Relaxed surfaces of Ge3Te4 (R-3m)

Miller indices refer to the conventional cell with roughly a = 4.1 Å, c = 39.6 Å. A slab's termination, or an adsorbate's site, needn't be the most stable one. Unless it was free, the lattice is the bulk crystal's, which may come from another functional.

A (0001) slab with CO added as an adsorbate (CGe9OTe12), relaxed in r2SCAN+rVV10 with the first 12 atoms held:
23
Lattice="0 6.9461 0 -6.0155 3.473 0 0 0 24.74" pbc="T T F"
Te 0 0 5.833
Te -2.005 3.473 5.833
Te -4.01 6.946 5.833
Ge -2.005 1.158 7.349
Ge -4.01 4.631 7.349
Ge 0 4.631 7.349
Te -4.01 2.315 9.413
Te 0 2.315 9.413
Te -2.005 5.788 9.413
Ge 0 0 11.12
Ge -2.005 3.473 11.12
Ge -4.01 6.946 11.12
Te -2.004 1.158 12.84
Te -4.01 4.631 12.841
Te -0.001 4.632 12.84
Ge -6.011 5.792 14.843
Ge -2.01 5.79 14.844
Ge -4.01 9.258 14.85
Te -2.002 3.474 16.365
Te -4.01 6.946 16.377
Te -0.004 6.948 16.363
C -4.018 3.425 19.511
O -4.02 4.507 19.829
